Relaxed point defects in Ag2GeO3 (P212121)

Each is one defect in a periodic cell, named by the atoms that it adds and removes. Nearby atoms may have rearranged, and its site needn't be the most stable one. Unless it was free, the lattice is the bulk crystal's, which may come from another functional.

N in place of one O atom (Ag32Ge16NO47, charge -1), relaxed in r2SCAN:
96
Lattice="9.3054 6.9873 0 9.3054 -6.9873 0 0 6.9873 -10.5697" pbc="T T T"
O 7.672 4.116 -10.147
O 12.363 4.126 -10.138
O 7.685 11.091 -10.099
O 12.411 11.05 -10.095
O 8.038 1.189 -9.935
Ge 6.898 2.569 -9.903
Ge 11.539 2.6 -9.9
O 12.688 8.135 -9.926
O 3.412 8.219 -9.94
O 8.045 8.17 -9.915
Ge 11.562 9.547 -9.86
Ge 6.895 9.562 -9.865
Ag 1.918 6.102 -9.33
Ag 6.549 6.092 -9.261
Ag 15.865 6.096 -9.261
Ag 11.213 6.078 -9.229
O 6.056 2.486 -8.349
O 10.734 2.522 -8.329
O 6.052 9.464 -8.314
O 10.727 9.455 -8.308
Ag 4.573 4.222 -8.163
Ag 9.218 4.218 -8.2
Ag 13.871 4.23 -8.178
Ag 9.266 11.263 -8.244
Ag 9.413 0.694 -7.774
Ag 4.72 7.707 -7.688
Ag 9.392 7.709 -7.668
Ag 14.033 7.719 -7.69
O 3.216 5.998 -7.567
O 7.897 5.991 -7.541
O 12.553 6.002 -7.479
O 17.173 5.992 -7.525
Ag 7.402 2.575 -6.659
Ag 2.746 2.587 -6.587
Ag 12.054 2.602 -6.603
Ag 7.411 9.607 -6.625
Ge 7.045 -0.91 -5.973
Ge 11.697 -0.903 -6.008
O 1.249 4.688 -5.954
O 5.906 4.693 -5.957
O 10.553 4.682 -5.961
Ge 7.07 6.072 -5.983
O 15.18 4.705 -5.927
Ge 11.704 6.072 -5.93
O 6.251 0.624 -5.723
O 10.892 0.619 -5.739
O 6.269 7.601 -5.734
O 10.898 7.6 -5.686
O 8.557 2.848 -4.907
O 17.891 2.876 -4.871
O 3.935 2.894 -4.846
O 13.243 2.87 -4.848
O 12.884 -1.177 -4.68
O 8.241 5.766 -4.654
Ge 9.383 -2.583 -4.618
O 8.227 -1.195 -4.643
Ge 4.735 4.425 -4.615
Ge 9.383 4.362 -4.627
Ge 14.024 4.407 -4.579
O 12.845 5.775 -4.566
Ag 5.112 0.925 -3.969
Ag 9.719 0.906 -3.974
Ag 14.387 0.902 -3.974
Ag 9.729 7.869 -3.914
O 10.219 -2.495 -3.065
O 10.214 4.392 -3.087
O 5.577 4.534 -3.066
O 14.893 4.478 -3.045
Ag 11.709 2.749 -2.869
Ag 2.397 2.767 -2.863
Ag 7.09 2.814 -2.864
Ag 16.369 2.762 -2.871
Ag 6.907 -0.724 -2.396
Ag 11.541 -0.731 -2.416
Ag 6.928 6.287 -2.408
O 3.795 1.063 -2.284
O 8.397 1.015 -2.235
O 13.036 0.988 -2.247
O 17.68 1.047 -2.212
Ag 11.517 6.284 -2.15
Ag 8.886 -2.592 -1.324
Ag 13.542 -2.581 -1.335
Ag 8.901 4.434 -1.295
Ag 13.554 4.387 -1.311
Ge 9.266 -6.146 -0.671
Ge 4.576 0.942 -0.709
Ge 9.225 0.918 -0.679
Ge 13.868 0.9 -0.692
O 10.337 -4.651 -0.632
O 5.74 2.321 -0.647
O 10.373 2.306 -0.617
O 15.001 2.3 -0.648
O 5.373 -0.591 -0.454
O 14.683 -0.622 -0.451
N 10.058 6.238 -0.469
O 10.032 -0.611 -0.435

N in place of one O atom (Ag32Ge16NO47, charge +1, atomic moments summing to 1.8 μB), relaxed in r2SCAN:
96
Lattice="9.3054 6.9873 0 9.3054 -6.9873 0 0 6.9873 -10.5697" pbc="T T T"
O 7.687 11.08 -10.243
O 7.724 4.117 -10.127
O 12.349 4.084 -10.135
O 12.323 11.111 -10.116
O 8.013 1.188 -9.944
Ge 6.893 2.601 -9.879
Ge 11.549 2.555 -9.878
O 3.388 8.144 -9.912
O 8.014 8.159 -9.945
O 12.695 8.2 -9.913
Ge 6.874 9.56 -9.935
Ge 11.529 9.575 -9.852
Ag 11.224 6.089 -9.28
Ag 15.852 6.085 -9.31
Ag 1.901 6.097 -9.217
Ag 6.55 6.077 -9.24
O 6.076 9.517 -8.36
O 6.082 2.515 -8.311
O 10.718 2.473 -8.321
O 10.693 9.49 -8.298
Ag 9.236 4.234 -8.166
Ag 13.878 4.23 -8.172
Ag 9.2 11.217 -8.181
Ag 4.56 4.218 -8.149
Ag 9.371 0.734 -7.696
Ag 4.749 7.741 -7.678
Ag 9.383 7.707 -7.712
Ag 14.063 7.728 -7.684
O 12.555 6.013 -7.562
O 17.187 5.997 -7.56
O 3.251 6.004 -7.51
O 7.887 6.006 -7.523
Ag 2.743 2.587 -6.577
Ag 7.416 2.611 -6.578
Ag 12.048 2.595 -6.598
Ag 7.408 9.568 -6.61
Ge 7.074 -0.918 -5.988
Ge 11.718 -0.913 -5.956
O 10.563 4.7 -5.96
Ge 7.066 6.081 -5.96
Ge 11.723 6.079 -6.008
O 1.278 4.67 -5.924
O 5.92 4.684 -5.913
O 15.243 4.664 -5.935
O 6.28 0.613 -5.712
O 10.905 0.614 -5.709
O 6.249 7.606 -5.706
O 10.908 7.603 -5.716
O 17.917 2.839 -4.836
O 3.937 2.872 -4.815
O 8.597 2.916 -4.825
O 13.192 2.905 -4.821
O 8.261 -1.209 -4.662
O 12.929 5.824 -4.695
Ge 9.404 -2.605 -4.596
O 12.891 -1.193 -4.615
Ge 4.742 4.406 -4.583
Ge 9.431 4.438 -4.571
Ge 14.051 4.411 -4.61
O 8.259 5.822 -4.639
Ag 5.065 0.886 -3.953
Ag 9.724 0.905 -3.966
Ag 14.354 0.924 -3.962
Ag 9.735 7.867 -3.968
O 10.226 -2.511 -3.036
O 5.574 4.487 -3.024
N 10.315 4.504 -2.953
O 14.867 4.5 -3.044
Ag 2.422 2.742 -2.871
Ag 7.085 2.78 -2.886
Ag 16.367 2.761 -2.879
Ag 11.665 2.841 -2.819
Ag 11.535 6.178 -2.526
Ag 6.925 -0.752 -2.417
Ag 11.565 -0.723 -2.403
Ag 6.908 6.245 -2.418
O 17.715 0.967 -2.256
O 3.659 0.864 -2.226
O 8.391 0.993 -2.249
O 12.986 1.115 -2.246
Ag 8.95 4.382 -1.363
Ag 8.905 -2.622 -1.315
Ag 13.538 -2.602 -1.308
Ag 13.531 4.401 -1.304
Ge 9.211 -6.1 -0.679
Ge 4.542 0.852 -0.687
Ge 9.212 0.893 -0.684
Ge 13.848 0.966 -0.703
O 5.685 2.25 -0.687
O 10.376 -4.724 -0.645
O 10.348 2.294 -0.611
O 15.003 2.356 -0.638
O 10.03 -0.631 -0.458
O 14.654 -0.568 -0.507
O 5.372 -0.665 -0.438
O 9.989 6.334 -0.385

N in place of one O atom (Ag32Ge16NO47, atomic moments summing to 0.8 μB), relaxed in r2SCAN:
96
Lattice="9.3054 6.9873 0 9.3054 -6.9873 0 0 6.9873 -10.5697" pbc="T T T"
O 12.346 4.108 -10.152
O 7.703 4.088 -10.145
O 7.732 11.117 -10.112
O 12.413 11.056 -10.1
O 8.045 1.151 -9.95
Ge 6.909 2.552 -9.903
Ge 11.545 2.576 -9.9
O 12.691 8.138 -9.934
O 3.41 8.186 -9.942
O 8.053 8.188 -9.916
Ge 11.568 9.549 -9.864
Ge 6.917 9.586 -9.87
Ag 1.891 6.077 -9.358
Ag 6.573 6.089 -9.263
Ag 11.213 6.08 -9.236
Ag 15.838 6.093 -9.248
O 6.072 2.474 -8.349
O 10.727 2.492 -8.338
O 6.065 9.499 -8.328
O 10.734 9.466 -8.311
Ag 4.584 4.234 -8.165
Ag 9.224 4.211 -8.187
Ag 13.857 4.23 -8.173
Ag 9.246 11.231 -8.168
Ag 9.392 0.701 -7.737
Ag 4.725 7.711 -7.696
Ag 9.39 7.718 -7.672
Ag 14.024 7.724 -7.683
O 3.182 6.008 -7.59
O 7.905 5.993 -7.538
O 12.541 6 -7.484
O 17.164 5.991 -7.526
Ag 2.749 2.598 -6.592
Ag 7.399 2.585 -6.64
Ag 12.046 2.599 -6.608
Ag 7.394 9.605 -6.609
Ge 7.036 -0.904 -5.97
Ge 11.693 -0.9 -6.014
O 5.904 4.694 -5.963
Ge 7.063 6.079 -5.988
O 1.243 4.692 -5.949
O 10.542 4.684 -5.943
O 15.163 4.718 -5.925
Ge 11.692 6.076 -5.937
O 6.249 0.632 -5.719
O 10.883 0.621 -5.741
O 6.253 7.606 -5.748
O 10.896 7.609 -5.691
O 8.54 2.866 -4.87
O 17.886 2.882 -4.862
O 3.934 2.889 -4.848
O 13.223 2.883 -4.848
O 12.886 -1.177 -4.692
Ge 9.378 -2.575 -4.611
O 8.217 -1.192 -4.64
Ge 4.733 4.423 -4.623
Ge 9.367 4.382 -4.613
Ge 14.011 4.417 -4.577
O 8.225 5.784 -4.645
O 12.823 5.784 -4.559
Ag 5.101 0.921 -3.966
Ag 9.712 0.91 -3.976
Ag 14.369 0.912 -3.991
Ag 9.715 7.889 -3.944
O 10.217 -2.488 -3.06
O 10.194 4.43 -3.059
O 5.572 4.516 -3.069
O 14.874 4.493 -3.04
Ag 2.404 2.775 -2.889
Ag 7.077 2.809 -2.858
Ag 11.701 2.758 -2.876
Ag 16.353 2.775 -2.884
Ag 6.921 -0.723 -2.401
Ag 11.543 -0.722 -2.43
Ag 6.89 6.294 -2.43
O 3.789 1.045 -2.26
O 13.037 0.995 -2.253
O 17.666 1.029 -2.251
Ag 11.573 6.298 -2.289
O 8.395 1.046 -2.231
Ag 8.898 -2.605 -1.322
Ag 13.53 -2.584 -1.342
Ag 13.562 4.379 -1.304
Ag 8.935 4.465 -1.265
Ge 9.234 -6.135 -0.712
O 10.363 -4.712 -0.654
Ge 4.603 0.942 -0.695
Ge 9.232 0.923 -0.679
Ge 13.871 0.897 -0.699
O 15.017 2.288 -0.652
O 5.747 2.339 -0.642
O 10.372 2.321 -0.618
N 10.134 6.256 -0.579
O 5.401 -0.591 -0.454
O 14.683 -0.629 -0.457
O 10.032 -0.607 -0.441

Pd in place of one Ag atom (Ag31Ge16O48Pd, charge +1), loosely relaxed in r2SCAN:
96
Lattice="9.3054 6.9873 0 9.3054 -6.9873 0 0 6.9873 -10.5697" pbc="T T T"
O 12.447 11.033 -10.18
O 7.796 4.031 -10.067
O 7.716 11.093 -10.112
O 12.299 4.027 -9.992
O 3.424 8.114 -9.898
O 12.741 8.142 -9.919
O 8.059 8.185 -9.945
Ge 11.594 9.534 -9.904
Ge 6.9 9.563 -9.878
Ge 6.973 2.521 -9.789
Ge 11.538 2.47 -9.84
O 8.226 1.146 -9.706
Ag 1.959 5.996 -9.352
Ag 6.584 6.076 -9.256
Ag 11.198 6.102 -9.275
Ag 15.896 6.052 -9.204
O 10.753 9.456 -8.355
O 10.658 2.311 -8.279
O 6.078 2.45 -8.279
O 6.072 9.489 -8.319
Ag 4.602 4.182 -8.173
Ag 9.222 11.199 -8.233
Ag 13.875 4.216 -8.139
Ag 9.255 4.258 -8.128
Pd 9.387 0.756 -7.893
Ag 4.744 7.699 -7.657
Ag 9.381 7.729 -7.693
Ag 14.032 7.691 -7.657
O 3.253 5.943 -7.603
O 8.047 -0.776 -7.506
O 7.868 6.019 -7.504
O 12.522 5.991 -7.541
Ag 2.735 2.583 -6.612
Ag 12.03 2.58 -6.56
Ag 7.404 2.658 -6.563
Ag 7.404 9.607 -6.6
Ge 11.58 -0.955 -6.152
O 10.543 0.506 -6.159
Ge 7.132 -0.8 -5.961
O 1.177 4.616 -6.007
O 15.291 4.788 -5.993
Ge 7.036 6.108 -5.95
Ge 11.701 6.096 -5.979
O 10.558 4.69 -5.939
O 5.836 4.764 -5.892
O 6.283 0.695 -5.695
O 10.874 7.604 -5.691
O 6.252 7.651 -5.71
O 13.304 2.926 -4.904
O 8.565 2.922 -4.795
O 17.841 2.884 -4.806
O 3.844 2.966 -4.837
O 12.706 -1.075 -4.745
Ge 14.102 4.464 -4.661
O 12.919 5.826 -4.681
Ge 9.376 -2.591 -4.595
O 8.283 -1.15 -4.63
Ge 9.39 4.444 -4.585
Ge 4.597 4.526 -4.607
O 8.227 5.823 -4.625
Ag 9.709 0.955 -4.099
Ag 14.391 0.92 -3.954
Ag 5.046 0.958 -3.973
Ag 9.673 7.886 -3.914
O 10.239 -2.471 -3.062
O 14.915 4.536 -3.096
O 10.257 4.495 -3.05
O 5.387 4.592 -3.028
Ag 2.388 2.751 -2.868
Ag 6.982 2.844 -2.9
Ag 11.748 2.759 -2.888
Ag 16.358 2.776 -2.838
Ag 6.924 -0.676 -2.422
Ag 11.539 -0.671 -2.44
Ag 6.866 6.212 -2.391
Ag 11.591 6.247 -2.434
O 8.407 1.048 -2.278
O 3.74 0.995 -2.225
O 13.098 1.001 -2.214
O 17.626 0.973 -2.139
Ag 13.613 4.364 -1.359
Ag 8.91 -2.596 -1.306
Ag 8.884 4.35 -1.336
Ag 13.438 -2.595 -1.234
Ge 9.243 -6.15 -0.651
Ge 4.596 0.897 -0.685
Ge 9.228 0.931 -0.722
Ge 13.932 0.861 -0.658
O 10.411 2.296 -0.669
O 10.389 -4.759 -0.624
O 15.182 2.168 -0.595
O 5.711 2.319 -0.638
O 5.425 -0.621 -0.454
O 10.034 -0.601 -0.475
O 10.03 6.285 -0.49
O 14.676 -0.695 -0.384

Pd in place of one Ag atom (Ag31Ge16O48Pd, charge +2, atomic moments summing to 1 μB), loosely relaxed in r2SCAN:
96
Lattice="9.3054 6.9873 0 9.3054 -6.9873 0 0 6.9873 -10.5697" pbc="T T T"
O 12.412 11.08 -10.169
O 7.806 4.032 -10.062
O 7.719 11.092 -10.116
O 12.297 4.034 -9.995
O 3.418 8.106 -9.897
O 8.064 8.183 -9.945
O 12.742 8.177 -9.918
Ge 6.901 9.559 -9.879
Ge 11.582 9.556 -9.902
Ge 6.983 2.522 -9.789
Ge 11.543 2.474 -9.844
O 8.232 1.14 -9.704
Ag 1.948 6.005 -9.33
Ag 6.589 6.075 -9.259
Ag 11.213 6.119 -9.285
Ag 15.891 6.052 -9.208
O 10.666 2.309 -8.28
O 6.104 2.454 -8.264
O 6.076 9.49 -8.318
O 10.75 9.467 -8.348
Ag 4.604 4.176 -8.17
Ag 9.196 11.18 -8.214
Ag 13.878 4.221 -8.139
Ag 9.27 4.269 -8.137
Pd 9.399 0.75 -7.905
Ag 4.749 7.698 -7.664
Ag 9.377 7.734 -7.701
Ag 14.033 7.696 -7.657
O 3.237 5.95 -7.614
O 8.049 -0.772 -7.511
O 7.87 6.021 -7.507
O 12.52 5.998 -7.55
Ag 2.733 2.581 -6.607
Ag 7.422 2.648 -6.566
Ag 12.037 2.584 -6.562
Ag 7.391 9.599 -6.586
O 10.537 0.507 -6.165
Ge 11.573 -0.957 -6.146
Ge 7.134 -0.799 -5.961
O 1.173 4.613 -6.006
O 15.292 4.791 -5.991
Ge 7.033 6.104 -5.954
Ge 11.698 6.098 -5.986
O 5.846 4.744 -5.899
O 10.554 4.69 -5.944
O 6.292 0.703 -5.702
O 6.229 7.639 -5.717
O 10.867 7.606 -5.7
O 13.305 2.928 -4.902
O 12.713 -1.077 -4.753
O 8.558 2.92 -4.803
O 17.83 2.882 -4.795
O 3.845 2.962 -4.838
Ge 14.1 4.468 -4.659
O 12.914 5.828 -4.687
Ge 9.372 -2.595 -4.591
O 8.286 -1.147 -4.63
Ge 9.388 4.446 -4.591
Ge 4.603 4.52 -4.611
O 8.221 5.822 -4.626
Ag 9.706 0.949 -4.097
Ag 14.387 0.927 -3.952
Ag 5.047 0.956 -3.976
Ag 9.674 7.884 -3.917
O 10.24 -2.476 -3.059
O 14.903 4.539 -3.086
O 10.247 4.491 -3.048
O 5.39 4.592 -3.029
Ag 2.396 2.751 -2.867
Ag 6.985 2.842 -2.892
Ag 11.753 2.763 -2.892
Ag 16.36 2.774 -2.829
Ag 11.596 6.237 -2.454
Ag 6.926 -0.679 -2.425
Ag 11.55 -0.68 -2.443
Ag 6.855 6.212 -2.399
O 8.407 1.048 -2.277
O 3.735 0.982 -2.225
O 13.094 1.007 -2.214
O 17.632 0.947 -2.135
Ag 8.921 -2.598 -1.301
Ag 8.886 4.355 -1.335
Ag 13.607 4.364 -1.347
Ag 13.447 -2.601 -1.232
Ge 4.595 0.887 -0.684
Ge 9.232 0.932 -0.723
Ge 13.929 0.87 -0.657
O 10.406 2.308 -0.67
Ge 9.25 -6.159 -0.649
O 10.392 -4.768 -0.626
O 15.181 2.177 -0.588
O 5.709 2.31 -0.636
O 10.045 -0.6 -0.48
O 10.044 6.272 -0.464
O 14.665 -0.691 -0.382
O 5.418 -0.635 -0.449

Pd in place of one Ag atom (Ag31Ge16O48Pd, atomic moments summing to 0.9 μB), relaxed in r2SCAN:
96
Lattice="9.3054 6.9873 0 9.3054 -6.9873 0 0 6.9873 -10.5697" pbc="T T T"
O 7.709 4.105 -10.121
O 12.351 4.107 -10.134
O 7.706 11.101 -10.135
O 12.38 11.099 -10.097
O 8.035 8.173 -10.003
O 8.047 1.186 -9.919
Ge 6.9 2.58 -9.861
Ge 11.555 2.575 -9.887
O 3.399 8.172 -9.934
O 12.693 8.171 -9.933
Ge 6.9 9.571 -9.905
Ge 11.56 9.574 -9.875
Ag 6.567 6.091 -9.269
Ag 11.207 6.091 -9.276
Ag 1.903 6.105 -9.242
Ag 15.873 6.09 -9.235
O 6.079 2.502 -8.3
O 10.731 2.481 -8.327
O 6.085 9.468 -8.341
O 10.709 9.476 -8.329
Ag 9.236 4.202 -8.168
Ag 13.888 4.22 -8.177
Ag 4.563 4.25 -8.161
Ag 9.222 11.216 -8.172
Ag 9.385 0.735 -7.683
Ag 4.755 7.718 -7.678
Ag 9.375 7.707 -7.717
Ag 14.033 7.727 -7.689
O 7.905 5.967 -7.542
O 12.543 5.993 -7.543
O 17.207 6.001 -7.509
O 3.209 6.059 -7.504
Ag 2.724 2.596 -6.603
Ag 7.424 2.575 -6.566
Ag 12.066 2.59 -6.612
Ag 7.407 9.576 -6.605
Ge 7.062 -0.903 -5.957
O 5.894 4.665 -5.957
Ge 7.079 6.032 -5.982
Ge 11.713 6.065 -5.985
Ge 11.686 -0.873 -5.948
O 1.244 4.714 -5.922
O 10.581 4.66 -5.943
O 15.23 4.685 -5.929
O 6.247 0.621 -5.719
O 10.868 0.65 -5.665
O 6.309 7.574 -5.716
O 10.889 7.582 -5.731
O 13.269 2.856 -4.876
O 8.7 2.772 -4.837
O 3.896 2.888 -4.849
O 17.884 2.885 -4.838
O 12.895 5.785 -4.657
Ge 9.38 -2.573 -4.585
O 8.226 -1.184 -4.61
O 12.893 -1.17 -4.647
Ge 9.434 4.347 -4.593
Ge 4.717 4.409 -4.617
Ge 14.046 4.394 -4.604
O 8.228 5.687 -4.644
Ag 5.064 0.905 -3.969
Pd 9.711 0.894 -3.966
Ag 14.418 0.892 -3.972
Ag 9.706 7.864 -3.976
O 5.554 4.49 -3.064
O 10.224 -2.485 -3.036
O 10.248 4.496 -3.038
O 14.861 4.481 -3.042
Ag 11.675 2.67 -2.945
Ag 2.384 2.755 -2.883
Ag 7.045 2.789 -2.884
Ag 16.366 2.77 -2.863
Ag 11.525 -0.675 -2.46
Ag 6.902 -0.713 -2.39
Ag 6.904 6.24 -2.398
Ag 11.557 6.26 -2.419
O 8.429 1.053 -2.312
O 3.731 1.001 -2.249
O 13.087 0.981 -2.249
O 17.694 0.988 -2.24
Ag 8.889 -2.583 -1.307
Ag 13.513 -2.572 -1.337
Ag 8.896 4.4 -1.323
Ag 13.515 4.37 -1.329
Ge 9.221 -6.081 -0.684
Ge 4.573 0.918 -0.7
Ge 9.246 0.947 -0.743
Ge 13.888 0.903 -0.681
O 5.706 2.323 -0.657
O 10.369 -4.687 -0.642
O 10.382 2.342 -0.641
O 15.027 2.301 -0.622
O 5.394 -0.605 -0.468
O 10.035 -0.587 -0.476
O 14.688 -0.627 -0.42
O 10.033 6.37 -0.433

Ga in place of one Ge atom (Ag80GaGe39O120, charge -1), relaxed in r2SCAN:
240
Lattice="-13.9581 -6.9873 0 -9.3054 6.9873 10.5697 -9.3054 6.9873 -10.5697" pbc="T T T"
O -15.559 4.113 -10.137
O -19.862 1.182 -9.929
Ag -12.047 6.093 -9.248
O -21.845 2.49 -8.339
O -17.198 2.505 -8.333
Ag -18.693 4.229 -8.171
Ag -14.034 4.226 -8.175
Ag -18.544 0.751 -7.679
Ag -13.872 7.732 -7.681
Ag -23.199 0.761 -7.649
O -20.014 -1.002 -7.527
O -15.357 5.998 -7.529
O -10.717 5.987 -7.525
Ag -25.179 2.611 -6.567
Ag -20.532 2.622 -6.597
Ag -15.863 2.593 -6.608
Ag -11.204 2.595 -6.603
Ge -20.85 -0.911 -5.973
Ge -16.205 -0.913 -5.975
O -21.978 4.664 -5.992
Ge -20.859 6.041 -6.004
Ge -16.191 6.074 -5.974
Ge -11.553 6.068 -5.973
O -17.322 4.673 -5.94
O -12.693 4.666 -5.933
O -8.039 4.68 -5.931
O -21.649 0.613 -5.723
O -17.008 0.613 -5.719
O -12.355 0.616 -5.716
O -16.99 7.603 -5.716
O -12.383 7.579 -5.726
O -19.292 2.859 -4.87
O -14.674 2.867 -4.853
O -5.373 2.873 -4.853
O -14.692 9.875 -4.851
O -24.036 2.8 -4.822
O -10.018 2.873 -4.85
O -19.642 5.798 -4.687
Ge -18.53 -2.585 -4.601
O -19.676 -1.194 -4.637
O -15.03 -1.191 -4.639
Ga -23.18 4.382 -4.587
Ge -18.515 4.399 -4.615
Ge -13.873 4.397 -4.602
Ge -9.221 4.406 -4.602
O -24.359 5.844 -4.611
O -15.016 5.791 -4.64
O -10.373 5.79 -4.644
Ag -22.849 0.928 -3.969
Ag -18.194 0.896 -3.961
Ag -13.539 0.892 -3.96
Ag -8.879 0.895 -3.963
Ag -18.205 7.867 -3.972
Ag -13.542 7.893 -3.961
O -17.682 4.484 -3.058
O -17.698 -2.505 -3.046
O -13.052 -2.503 -3.044
Ag -25.475 2.79 -2.972
O -27.048 4.497 -3.027
O -22.289 4.476 -2.983
O -13.04 4.482 -3.047
O -8.388 4.483 -3.047
Ag -16.204 -4.227 -2.875
Ag -20.861 2.783 -2.875
Ag -16.205 2.759 -2.889
Ag -11.548 2.758 -2.889
Ag -6.896 2.76 -2.885
Ag -16.211 9.743 -2.896
Ag -21.04 -0.708 -2.409
Ag -16.364 -0.736 -2.398
Ag -11.709 -0.74 -2.395
Ag -7.046 -0.729 -2.395
Ag -25.626 6.222 -2.438
Ag -21.013 6.217 -2.438
Ag -16.366 6.248 -2.408
Ag -11.713 6.253 -2.407
O -24.179 0.955 -2.219
O -19.532 1.009 -2.237
O -14.874 0.994 -2.24
O -10.216 0.992 -2.242
O -5.553 1.004 -2.234
O -19.541 7.95 -2.237
O -24.161 7.999 -2.239
O -14.882 7.975 -2.238
Ag -19.035 -2.59 -1.322
Ag -14.374 -2.6 -1.309
Ag -9.716 -2.601 -1.328
Ag -28.351 4.39 -1.311
Ag -23.649 4.369 -1.328
Ag -19.025 4.388 -1.32
Ag -14.376 4.388 -1.324
Ag -9.726 4.387 -1.322
Ag -19.038 11.365 -1.327
Ge -14.039 -6.078 -0.681
O -12.884 -4.693 -0.653
Ge -23.344 0.883 -0.672
Ge -18.692 0.914 -0.686
Ge -14.039 0.911 -0.686
Ge -9.383 0.913 -0.687
Ge -4.719 0.923 -0.678
O -12.888 2.3 -0.652
Ge -27.987 7.894 -0.691
Ge -23.337 7.902 -0.685
Ge -18.698 7.885 -0.688
Ge -14.035 7.901 -0.692
O -17.549 9.28 -0.653
O -12.881 9.286 -0.667
O -22.195 2.269 -0.618
O -17.538 2.301 -0.648
O -8.23 2.302 -0.646
O -3.573 2.315 -0.624
O -22.192 9.301 -0.64
O -17.885 -0.615 -0.443
O -13.231 -0.615 -0.442
O -8.575 -0.614 -0.442
O -3.923 -0.61 -0.435
O -8.581 6.342 -0.408
O -27.177 6.37 -0.446
O -22.539 6.382 -0.401
O -17.883 6.365 -0.429
O -13.244 6.369 -0.432
O -17.894 13.353 -0.432
O -10.906 -2.885 0.417
O -24.856 4.106 0.419
O -15.556 4.111 0.433
O -10.912 4.107 0.434
O -6.246 4.108 0.442
O -20.205 11.096 0.438
O -15.576 11.098 0.437
O -15.54 -2.873 0.456
O -20.208 4.096 0.455
O -15.213 1.192 0.646
O -10.561 1.192 0.64
O -5.905 1.191 0.649
O -15.212 8.184 0.643
O -15.213 -5.799 0.653
Ge -16.348 -4.396 0.709
Ge -11.707 -4.412 0.682
O -24.527 1.178 0.658
O -19.858 1.183 0.658
Ge -25.664 2.58 0.666
Ge -21.015 2.57 0.699
Ge -16.361 2.583 0.684
Ge -11.714 2.578 0.685
Ge -7.054 2.582 0.688
O -24.516 8.187 0.651
O -19.863 8.178 0.652
Ge -25.668 9.572 0.683
Ge -21.012 9.569 0.689
Ge -16.372 9.565 0.678
Ag -21.355 -0.901 1.336
Ag -16.711 -0.888 1.324
Ag -12.049 -0.902 1.318
Ag -7.394 -0.896 1.319
Ag -30.669 6.103 1.33
Ag -26.002 6.096 1.312
Ag -21.349 6.091 1.329
Ag -16.697 6.091 1.323
Ag -12.056 6.089 1.319
O -26.503 2.508 2.221
O -17.194 2.508 2.237
O -12.549 2.492 2.236
O -7.89 2.499 2.239
O -21.842 9.488 2.245
O -17.199 9.482 2.236
O -17.18 -4.481 2.262
O -21.846 2.496 2.257
Ag -18.679 -2.753 2.418
Ag -27.991 4.231 2.385
Ag -23.341 4.227 2.381
Ag -18.688 4.226 2.398
Ag -14.038 4.22 2.4
Ag -9.392 4.222 2.396
Ag -18.685 11.217 2.4
Ag -14.033 -2.738 2.487
Ag -23.189 0.735 2.884
Ag -18.532 0.735 2.896
Ag -13.872 0.712 2.915
Ag -9.214 0.735 2.889
Ag -23.181 7.72 2.881
Ag -18.527 7.719 2.888
Ag -13.874 7.73 2.877
O -10.683 -0.972 3.014
O -24.676 5.99 3.042
O -15.362 5.998 3.046
O -10.722 5.993 3.043
O -20.035 -0.992 3.053
O -15.411 -0.957 3.054
O -20.018 5.994 3.053
Ag -25.174 2.602 3.951
Ag -20.516 2.601 3.975
Ag -15.863 2.589 3.966
Ag -11.212 2.585 3.964
Ag -6.561 2.605 3.964
Ag -15.862 9.587 3.958
O -17.384 -2.261 4.642
Ge -20.871 -0.905 4.604
Ge -16.202 -0.882 4.638
O -26.658 4.682 4.637
O -22.008 4.688 4.642
O -17.35 4.69 4.638
O -12.7 4.685 4.636
O -8.062 4.689 4.635
Ge -20.857 6.076 4.604
Ge -16.196 6.077 4.6
Ge -11.553 6.076 4.597
O -17.052 0.644 4.832
O -12.32 0.608 4.827
O -12.356 7.606 4.846
O -21.679 0.623 4.851
O -16.999 7.605 4.852
O -23.996 2.879 5.715
O -19.337 2.888 5.727
O -14.673 2.873 5.716
O -10.031 2.875 5.723
O -19.711 -1.185 5.945
O -19.677 5.802 5.935
O -15.02 5.795 5.933
O -10.379 5.798 5.931
Ge -18.545 -2.567 5.975
Ge -23.188 4.404 5.971
Ge -18.525 4.411 5.972
Ge -13.873 4.4 5.971
Ge -9.232 4.404 5.972
Ag -13.545 0.843 6.575
Ag -22.852 0.898 6.611
Ag -18.194 0.891 6.609
Ag -13.533 7.883 6.607
O -17.684 4.493 7.522
O -13.038 4.487 7.523
O -8.399 4.489 7.525
Ag -16.199 2.75 7.677
Ag -11.577 2.72 7.67
Ag -20.858 2.759 7.685
Ag -21.019 -0.733 8.179
Ag -11.709 6.249 8.171
O -24.182 0.993 8.336
O -19.523 0.996 8.33
Ag -14.372 4.388 9.248
O -17.54 2.305 9.921
